Relaxed structures: Fm-3m TaN(100) on P63/mmc Zr2N2S(0001)

8 cells of TaN(100) on 7 of Zr2N2S(0001), with [01-1] along [1-100]; the film is strained by +1.8% and +0.8% in the plane and −0.2% along its normal. The learned potential PET-MAD placed the film on the substrate, for up to three pairs of terminations. DFT then relaxed up to 6 Å on each side of the interface, with the rest of the substrate held and the rest of the film rigid, and the same atoms of each slab alone.

The interface (104 N, 28 S, 48 Ta and 56 Zr atoms), relaxed in r2SCAN+rVV10:
236
Lattice="0 6.2557 0 -12.641 -3.1279 0 0 0 50.4" pbc="T T F"
N -10.833 -2.076 6.562
N -12.639 1.052 6.562
N -9.027 1.052 6.562
N -5.415 1.052 6.562
N -1.803 1.052 6.562
N -7.221 4.18 6.562
N -3.609 4.18 6.562
Zr -12.639 -1.035 7.101
Zr -9.027 -1.035 7.101
Zr -5.415 -1.035 7.101
Zr -10.833 2.092 7.101
Zr -7.221 2.093 7.101
Zr -3.609 2.092 7.101
Zr -1.804 5.22 7.101
S -10.835 0.002 8.975
S -7.223 0.002 8.975
S -3.611 0.002 8.975
S 0 0.002 8.975
S -9.029 3.13 8.975
S -5.417 3.13 8.975
S -1.806 3.13 8.975
Zr -9.032 -1.042 10.871
Zr -5.42 -1.042 10.871
Zr -10.838 2.085 10.871
Zr -7.226 2.085 10.871
Zr -3.615 2.085 10.871
Zr -0.003 2.085 10.871
Zr -1.809 5.213 10.871
N -10.835 -2.085 11.306
N -9.029 1.043 11.306
N -5.418 1.043 11.306
N -1.806 1.043 11.306
N -7.223 4.171 11.306
N -3.612 4.17 11.306
N 0 4.17 11.306
N -9.029 -1.043 13.047
N -5.418 -1.043 13.047
N -10.835 2.085 13.047
N -7.223 2.085 13.047
N -3.612 2.085 13.047
N 0 2.085 13.047
N -1.806 5.213 13.047
Zr -10.835 -2.085 13.492
Zr -9.029 1.043 13.492
Zr -5.418 1.043 13.492
Zr -1.806 1.043 13.492
Zr -7.223 4.171 13.492
Zr -3.612 4.17 13.492
Zr 0 4.17 13.492
S -10.835 0 15.387
S -7.223 0 15.387
S -3.612 0 15.387
S 0 0 15.387
S -9.029 3.128 15.387
S -5.418 3.128 15.387
S -1.806 3.128 15.387
Zr -10.835 -2.085 17.282
Zr -9.029 1.043 17.282
Zr -5.418 1.043 17.282
Zr -1.806 1.043 17.282
Zr -7.223 4.171 17.282
Zr -3.612 4.17 17.282
Zr 0 4.17 17.282
N -9.029 -1.043 17.727
N -5.418 -1.043 17.727
N -10.835 2.085 17.727
N -7.223 2.085 17.727
N -3.612 2.085 17.727
N 0 2.085 17.727
N -1.806 5.213 17.727
N -10.835 -2.085 19.468
N -9.029 1.043 19.468
N -5.418 1.043 19.468
N -1.806 1.043 19.468
N -7.223 4.171 19.468
N -3.612 4.17 19.468
N 0 4.17 19.468
Zr -9.029 -1.043 19.913
Zr -5.418 -1.043 19.913
Zr -10.835 2.085 19.913
Zr -7.223 2.085 19.913
Zr -3.612 2.085 19.913
Zr 0 2.085 19.913
Zr -1.806 5.213 19.913
S -10.835 0 21.808
S -7.223 0 21.808
S -3.612 0 21.808
S 0 0 21.808
S -9.029 3.128 21.808
S -5.418 3.128 21.808
S -1.806 3.128 21.808
Zr -9.029 -1.043 23.703
Zr -5.418 -1.043 23.703
Zr -10.835 2.085 23.703
Zr -7.223 2.085 23.703
Zr -3.612 2.085 23.703
Zr 0 2.085 23.703
Zr -1.806 5.213 23.703
N -10.835 -2.085 24.148
N -9.029 1.043 24.148
N -5.418 1.043 24.148
N -1.806 1.043 24.148
N -7.223 4.171 24.148
N -3.612 4.17 24.148
N 0 4.17 24.148
N -12.639 -1.051 25.885
N -9.016 -1.034 25.9
N -5.418 -1.032 25.906
N -10.836 2.081 25.888
N -7.221 2.083 25.895
N -3.614 2.076 25.893
N -1.816 5.215 25.898
Zr -10.832 -2.089 26.322
Zr -1.797 1.045 26.314
Zr -9.04 1.051 26.318
Zr -5.417 1.054 26.308
Zr -7.225 4.163 26.314
Zr -3.61 4.16 26.316
Zr -0.001 4.162 26.319
S -10.819 -0.038 28.215
S -9.038 3.122 28.235
S -1.801 3.102 28.208
S -0.011 6.215 28.215
S -3.652 -0.001 28.302
S -7.189 0.056 28.296
S -5.405 3.157 28.255
Zr -3.518 4.172 30.03
Zr -7.272 4.301 29.961
Zr -11.013 -2.2 30.102
Zr -12.439 0.933 30.093
Zr -1.946 0.941 30.127
Zr -8.842 0.933 30.217
Zr -5.46 1.011 30.231
N -10.585 2.039 30.616
N -0.275 2.051 30.585
N -1.464 5.146 30.629
N -9.419 -1.07 30.684
N -3.686 2.206 30.651
N -7.154 2.298 30.666
N -5.28 -1.103 30.836
N -11.646 -2.482 32.453
Ta -6.827 -0.784 32.489
N -11.909 0.614 32.485
N -2.363 0.617 32.498
N -5.468 0.948 32.519
Ta -7.038 2.547 32.64
Ta -10.081 -0.823 32.735
Ta -4.065 -0.799 32.73
N -8.534 0.794 32.654
Ta -0.605 2.053 32.681
Ta -10.348 2.178 32.725
Ta -0.801 5.417 32.692
Ta -3.685 2.261 32.769
N -8.619 3.848 32.925
N -2.277 3.826 32.864
N -5.406 3.757 32.98
Ta -11.796 -2.48 34.706
Ta -5.414 0.56 34.705
Ta -11.641 0.762 34.682
Ta -2.296 0.769 34.729
N -7.109 -0.75 34.814
Ta -8.8 0.717 34.833
N -7.019 2.211 34.881
N -0.595 2.268 34.946
Ta -2.291 3.559 34.938
N -0.73 5.323 34.917
N -10.204 -0.98 34.958
N -4.037 2.244 34.986
N -10.127 2.402 34.99
Ta -8.46 3.893 35.043
N -3.744 5.298 34.955
Ta -5.56 3.923 35.079
N -11.833 0.614 36.895
N -2.106 0.6 36.922
N -11.685 -2.462 36.952
N -8.441 0.704 37.004
N -5.529 0.728 36.969
Ta -6.987 -0.959 37.124
Ta -10.173 -0.727 37.134
Ta -3.762 2.102 37.143
Ta -7.003 2.42 37.119
N -8.783 3.812 37.126
N -5.207 3.801 37.138
N -2.285 3.832 37.079
Ta -3.821 -0.707 37.168
Ta -10.2 2.073 37.164
Ta -0.659 2.157 37.2
Ta -0.588 5.336 37.198
Ta -11.927 -2.437 39.189
Ta -11.927 0.691 39.189
Ta -8.766 0.691 39.189
Ta -5.606 0.69 39.189
Ta -2.446 0.691 39.189
Ta -8.766 3.818 39.189
Ta -5.606 3.818 39.189
Ta -2.446 3.818 39.189
N -10.359 -0.871 39.355
N -7.198 -0.871 39.355
N -4.038 -0.871 39.355
N -10.359 2.256 39.355
N -7.198 2.256 39.355
N -4.038 2.256 39.355
N -0.878 2.256 39.355
N -0.878 5.384 39.355
N -11.812 -2.428 41.371
N -11.812 0.7 41.371
N -8.652 0.7 41.371
N -5.492 0.7 41.371
N -2.332 0.7 41.371
N -8.652 3.828 41.371
N -5.492 3.828 41.371
N -2.332 3.827 41.371
Ta -10.236 -0.869 41.6
Ta -7.076 -0.869 41.6
Ta -3.915 -0.869 41.6
Ta -10.236 2.258 41.6
Ta -7.076 2.258 41.6
Ta -3.915 2.258 41.6
Ta -0.755 2.258 41.6
Ta -0.755 5.386 41.6
Ta -11.934 -2.457 43.52
Ta -11.934 0.671 43.52
Ta -8.774 0.671 43.52
Ta -5.614 0.671 43.52
Ta -2.453 0.671 43.52
Ta -8.774 3.799 43.52
Ta -5.614 3.799 43.52
Ta -2.453 3.799 43.52
N -10.351 -0.888 43.867
N -7.19 -0.888 43.867
N -4.03 -0.888 43.867
N -10.351 2.24 43.867
N -7.19 2.24 43.867
N -4.03 2.24 43.867
N -0.87 2.24 43.867
N -0.87 5.368 43.867

The strained slab of Fm-3m TaN(100) alone (48 N and 48 Ta atoms), relaxed in r2SCAN+rVV10:
96
Lattice="0 6.2557 0 -12.641 -3.1279 0 0 0 25.6" pbc="T T F"
N -8.444 0.819 7.022
N -8.434 3.936 7.04
N -11.561 -2.339 7.15
N -11.563 0.727 7.168
N -2.096 0.659 7.197
N -5.3 0.764 7.18
N -5.311 3.823 7.209
N -2.097 3.858 7.189
Ta -3.744 -0.915 7.519
Ta -9.951 -0.747 7.452
Ta -6.926 -0.729 7.472
Ta -3.635 2.221 7.525
Ta -0.541 2.297 7.516
Ta -9.977 2.381 7.467
Ta -6.919 2.366 7.455
Ta -0.455 5.447 7.518
Ta -11.64 -2.594 9.441
Ta -5.347 0.543 9.44
Ta -8.423 0.63 9.376
Ta -11.703 0.775 9.447
Ta -8.55 3.748 9.365
N -10.101 -0.899 9.538
Ta -2.181 0.843 9.47
N -6.843 2.247 9.534
Ta -2.201 3.686 9.48
Ta -5.284 3.955 9.461
N -6.979 -0.982 9.614
N -3.593 -0.856 9.62
N -10.011 2.134 9.613
N -3.921 2.231 9.616
N -0.465 2.221 9.62
N -0.742 5.366 9.601
N -11.561 -2.438 11.631
N -11.483 0.705 11.612
N -8.374 0.693 11.586
N -5.306 0.742 11.614
N -1.988 0.695 11.638
N -5.186 3.828 11.634
N -2.134 3.847 11.65
N -8.406 3.854 11.565
Ta -9.956 -0.854 11.842
Ta -6.787 -0.885 11.843
Ta -3.671 -0.765 11.834
Ta -3.626 2.192 11.817
Ta -6.838 2.342 11.838
Ta -0.465 2.321 11.835
Ta -0.469 5.328 11.817
Ta -9.916 2.276 11.859
Ta -11.894 -2.546 13.822
Ta -11.894 0.582 13.822
Ta -8.733 0.582 13.822
Ta -5.573 0.582 13.822
Ta -2.413 0.582 13.822
Ta -8.733 3.71 13.822
Ta -5.573 3.71 13.822
Ta -2.413 3.71 13.822
N -10.326 -0.98 13.988
N -7.165 -0.98 13.988
N -4.005 -0.98 13.988
N -10.326 2.148 13.988
N -7.165 2.148 13.988
N -4.005 2.148 13.988
N -0.845 2.148 13.988
N -0.845 5.276 13.988
N -11.78 -2.536 16.004
N -11.78 0.591 16.004
N -8.619 0.591 16.004
N -5.459 0.592 16.004
N -2.299 0.592 16.004
N -8.619 3.719 16.004
N -5.459 3.719 16.004
N -2.299 3.719 16.004
Ta -10.203 -0.978 16.233
Ta -7.043 -0.978 16.233
Ta -10.203 2.15 16.233
Ta -7.043 2.15 16.233
Ta -3.883 2.15 16.233
Ta -0.722 2.15 16.233
Ta -3.883 5.278 16.233
Ta -0.722 5.278 16.233
Ta -11.901 -2.565 18.152
Ta -11.901 0.563 18.152
Ta -8.741 0.563 18.152
Ta -5.581 0.563 18.152
Ta -2.421 0.563 18.152
Ta -8.741 3.691 18.152
Ta -5.581 3.691 18.152
Ta -2.421 3.691 18.152
N -10.318 -0.996 18.5
N -7.157 -0.996 18.5
N -10.318 2.132 18.5
N -7.157 2.132 18.5
N -3.997 2.132 18.5
N -0.837 2.132 18.5
N -3.997 5.259 18.5
N -0.837 5.259 18.5
